Relaxed structures: P-6m2 WN(0001) on P21/m TiS3(001)

12 cells of WN(0001) on 5 of TiS3(001), with [10-10] along [100]; the film is strained by +1.2% and −0.3% in the plane and −0.2% along its normal. The learned potential PET-MAD placed the film on the substrate, for up to three pairs of terminations. DFT then relaxed up to 6 Å on each side of the interface, with the rest of the substrate held and the rest of the film rigid, and the same atoms of each slab alone.

The interface (48 N, 90 S, 30 Ti and 48 W atoms), relaxed in r2SCAN+rVV10:
216
Lattice="0 4.9879 0 -17.0142 0 0 0 0 50.4" pbc="T T F"
S -16.169 1.92 7.69
S -12.767 1.92 7.69
S -9.364 1.92 7.69
S -5.961 1.92 7.69
S -2.558 1.92 7.69
S -16.159 4.876 7.686
S -12.756 4.876 7.686
S -9.353 4.876 7.686
S -5.95 4.876 7.686
S -2.547 4.876 7.686
Ti -14.462 0.905 9.186
Ti -11.059 0.905 9.186
Ti -7.656 0.905 9.186
Ti -4.253 0.905 9.186
Ti -0.851 0.905 9.186
S -14.462 3.399 10.086
S -11.059 3.399 10.086
S -7.656 3.399 10.086
S -4.253 3.399 10.086
S -0.85 3.399 10.086
S -16.163 0.9 10.95
S -12.76 0.9 10.95
S -9.357 0.9 10.95
S -5.954 0.9 10.95
S -2.551 0.9 10.95
Ti -16.163 3.394 11.845
Ti -12.761 3.394 11.845
Ti -9.358 3.394 11.845
Ti -5.955 3.394 11.845
Ti -2.552 3.394 11.845
S -14.462 2.369 13.334
S -11.059 2.369 13.334
S -7.656 2.369 13.334
S -4.253 2.369 13.334
S -0.851 2.369 13.334
S -14.462 4.398 13.361
S -11.059 4.398 13.361
S -7.656 4.398 13.361
S -4.253 4.398 13.361
S -0.851 4.398 13.361
S -16.163 1.03 16.396
S -12.761 1.03 16.396
S -9.358 1.03 16.396
S -5.955 1.03 16.396
S -2.552 1.03 16.396
S -16.163 3.06 16.423
S -12.761 3.06 16.423
S -9.358 3.06 16.423
S -5.955 3.06 16.423
S -2.552 3.06 16.423
Ti -14.462 2.034 17.912
Ti -11.059 2.034 17.912
Ti -7.656 2.034 17.912
Ti -4.253 2.034 17.912
Ti -0.851 2.034 17.912
S -14.462 4.532 18.809
S -11.059 4.532 18.809
S -7.656 4.532 18.809
S -4.253 4.532 18.809
S -0.851 4.532 18.809
S -16.163 2.034 19.685
S -12.761 2.034 19.685
S -9.358 2.034 19.685
S -5.955 2.034 19.685
S -2.552 2.034 19.685
Ti -16.163 4.531 20.582
Ti -12.761 4.531 20.582
Ti -9.358 4.531 20.582
Ti -5.955 4.531 20.582
Ti -2.552 4.531 20.582
S -14.462 0.547 22.098
S -11.059 0.547 22.098
S -7.656 0.547 22.098
S -4.253 0.547 22.098
S -0.851 0.547 22.098
S -14.462 3.506 22.071
S -11.059 3.506 22.071
S -7.656 3.506 22.071
S -4.253 3.506 22.071
S -0.851 3.506 22.071
S -16.163 2.167 25.133
S -12.761 2.167 25.133
S -9.358 2.167 25.133
S -5.955 2.167 25.133
S -2.552 2.167 25.133
S -16.163 4.196 25.16
S -12.761 4.196 25.16
S -9.358 4.196 25.16
S -5.955 4.196 25.16
S -2.552 4.196 25.16
Ti -14.462 3.171 26.649
Ti -11.059 3.171 26.649
Ti -7.656 3.171 26.649
Ti -4.253 3.171 26.649
Ti -0.851 3.171 26.649
S -7.655 0.746 27.321
S -14.53 0.605 27.528
S -0.783 0.605 27.531
S -11.145 0.69 27.563
S -4.17 0.691 27.558
S -16.163 2.998 28.534
S -12.775 3.109 28.454
S -2.538 3.11 28.454
S -9.346 3.297 28.498
S -5.966 3.3 28.499
Ti -9.231 0.923 29.038
Ti -6.078 0.931 29.04
Ti -12.906 0.518 29.192
Ti -2.414 0.521 29.187
Ti -16.16 0.3 29.306
S -7.655 0.789 30.639
S -13.407 1.858 31.2
S -1.898 1.856 31.198
S -14.793 4.384 31.193
S -11.706 4.382 31.2
S -3.598 4.381 31.2
S -0.511 4.383 31.197
S -10.264 1.822 31.294
S -5.04 1.822 31.293
S -7.652 3.416 31.488
W -13.28 0.186 32.833
W -2.025 0.185 32.834
W -11.89 2.675 32.775
W -3.414 2.674 32.774
W -7.652 0.222 33.037
W -16.159 0.274 32.98
W -10.502 0.265 33.048
W -4.803 0.265 33.047
W -14.78 2.738 32.97
W -0.524 2.737 32.969
W -9.093 2.705 33.138
W -6.211 2.704 33.138
N -11.874 1.046 34.542
N -3.43 1.046 34.542
N -14.742 1.083 34.506
N -9.053 1.071 34.545
N -6.251 1.071 34.545
N -0.561 1.083 34.506
N -16.159 3.598 34.483
N -13.347 3.551 34.531
N -1.957 3.551 34.531
N -10.489 3.552 34.567
N -7.652 3.591 34.612
N -4.815 3.552 34.568
W -13.333 0.218 35.841
W -1.97 0.218 35.841
W -11.919 2.713 35.844
W -3.384 2.713 35.844
W -10.489 0.216 35.904
W -4.815 0.216 35.904
W -16.159 0.25 35.876
W -7.652 0.251 35.92
W -14.751 2.73 35.868
W -9.086 2.727 35.946
W -6.218 2.727 35.947
W -0.553 2.73 35.868
N -14.739 1.061 37.329
N -11.91 1.055 37.337
N -9.072 1.058 37.344
N -6.231 1.058 37.343
N -3.393 1.055 37.337
N -0.565 1.061 37.328
N -16.159 3.559 37.324
N -13.329 3.551 37.333
N -10.504 3.554 37.341
N -4.8 3.554 37.341
N -1.974 3.551 37.333
N -7.652 3.562 37.367
W -16.159 0.211 38.755
W -13.323 0.211 38.755
W -10.488 0.211 38.755
W -7.652 0.211 38.755
W -4.816 0.211 38.755
W -1.98 0.211 38.755
W -14.741 2.705 38.755
W -11.905 2.705 38.755
W -9.07 2.705 38.755
W -6.234 2.705 38.755
W -3.398 2.705 38.755
W -0.563 2.705 38.755
N -14.74 1.05 40.118
N -11.904 1.05 40.118
N -9.069 1.05 40.118
N -6.233 1.05 40.118
N -3.397 1.05 40.118
N -0.562 1.05 40.118
N -16.158 3.544 40.118
N -13.322 3.544 40.118
N -10.487 3.544 40.118
N -7.651 3.544 40.118
N -4.815 3.544 40.118
N -1.98 3.544 40.118
W -16.155 0.226 41.659
W -13.32 0.226 41.659
W -10.484 0.226 41.659
W -7.648 0.226 41.659
W -4.812 0.226 41.659
W -1.977 0.226 41.659
W -14.737 2.72 41.659
W -11.902 2.72 41.659
W -9.066 2.72 41.659
W -6.23 2.72 41.659
W -3.395 2.72 41.659
W -0.559 2.72 41.659
N -14.736 1.069 42.782
N -11.9 1.069 42.782
N -9.065 1.069 42.782
N -6.229 1.069 42.782
N -3.393 1.069 42.782
N -0.558 1.069 42.782
N -16.154 3.563 42.782
N -13.318 3.563 42.782
N -10.483 3.563 42.782
N -7.647 3.563 42.782
N -4.811 3.563 42.782
N -1.976 3.563 42.782

The strained slab of P-6m2 WN(0001) alone (48 N and 48 W atoms), relaxed in r2SCAN+rVV10:
96
Lattice="0 4.9879 0 -17.0142 0 0 0 0 23.04" pbc="T T F"
W -16.16 0.207 6.646
W -13.325 0.206 6.646
W -10.489 0.206 6.646
W -7.654 0.207 6.646
W -4.818 0.207 6.646
W -1.982 0.206 6.646
W -14.743 2.7 6.646
W -11.907 2.7 6.646
W -9.071 2.701 6.646
W -6.236 2.701 6.646
W -3.4 2.7 6.646
W -0.564 2.7 6.646
N -14.742 1.067 8.058
N -11.907 1.067 8.058
N -9.071 1.067 8.058
N -6.235 1.067 8.058
N -3.4 1.067 8.058
N -0.564 1.067 8.058
N -16.16 3.561 8.058
N -13.325 3.561 8.058
N -10.489 3.561 8.058
N -7.653 3.561 8.058
N -4.817 3.561 8.058
N -1.982 3.561 8.058
W -16.16 0.22 9.464
W -13.325 0.22 9.464
W -10.489 0.22 9.464
W -7.653 0.22 9.464
W -4.817 0.22 9.464
W -1.982 0.22 9.464
W -14.742 2.714 9.464
W -11.907 2.714 9.464
W -9.071 2.714 9.464
W -6.235 2.714 9.464
W -3.4 2.714 9.464
W -0.564 2.714 9.464
N -14.743 1.044 10.922
N -11.907 1.044 10.922
N -9.071 1.044 10.922
N -6.235 1.044 10.922
N -3.4 1.044 10.922
N -0.564 1.044 10.922
N -16.16 3.538 10.922
N -13.325 3.538 10.922
N -10.489 3.538 10.922
N -7.653 3.538 10.922
N -4.818 3.538 10.922
N -1.982 3.538 10.922
W -16.161 0.196 12.338
W -13.325 0.196 12.338
W -10.489 0.196 12.338
W -7.654 0.196 12.338
W -4.818 0.196 12.338
W -1.982 0.196 12.338
W -14.743 2.69 12.338
W -11.907 2.69 12.338
W -9.071 2.69 12.338
W -6.236 2.69 12.338
W -3.4 2.69 12.338
W -0.564 2.69 12.338
N -14.742 1.036 13.702
N -11.906 1.036 13.702
N -9.07 1.036 13.702
N -6.235 1.036 13.702
N -3.399 1.036 13.702
N -0.563 1.036 13.702
N -16.16 3.53 13.702
N -13.324 3.53 13.702
N -10.488 3.53 13.702
N -7.652 3.53 13.702
N -4.817 3.53 13.702
N -1.981 3.53 13.702
W -16.157 0.212 15.242
W -13.321 0.212 15.242
W -10.486 0.212 15.242
W -7.65 0.212 15.242
W -4.814 0.212 15.242
W -1.978 0.212 15.242
W -14.739 2.705 15.242
W -11.903 2.705 15.242
W -9.068 2.705 15.242
W -6.232 2.705 15.242
W -3.396 2.705 15.242
W -0.561 2.705 15.242
N -14.738 1.055 16.365
N -11.902 1.055 16.365
N -9.066 1.055 16.365
N -6.231 1.055 16.365
N -3.395 1.055 16.365
N -0.559 1.055 16.365
N -16.156 3.549 16.365
N -13.32 3.549 16.365
N -10.484 3.549 16.365
N -7.649 3.549 16.365
N -4.813 3.549 16.365
N -1.977 3.549 16.365
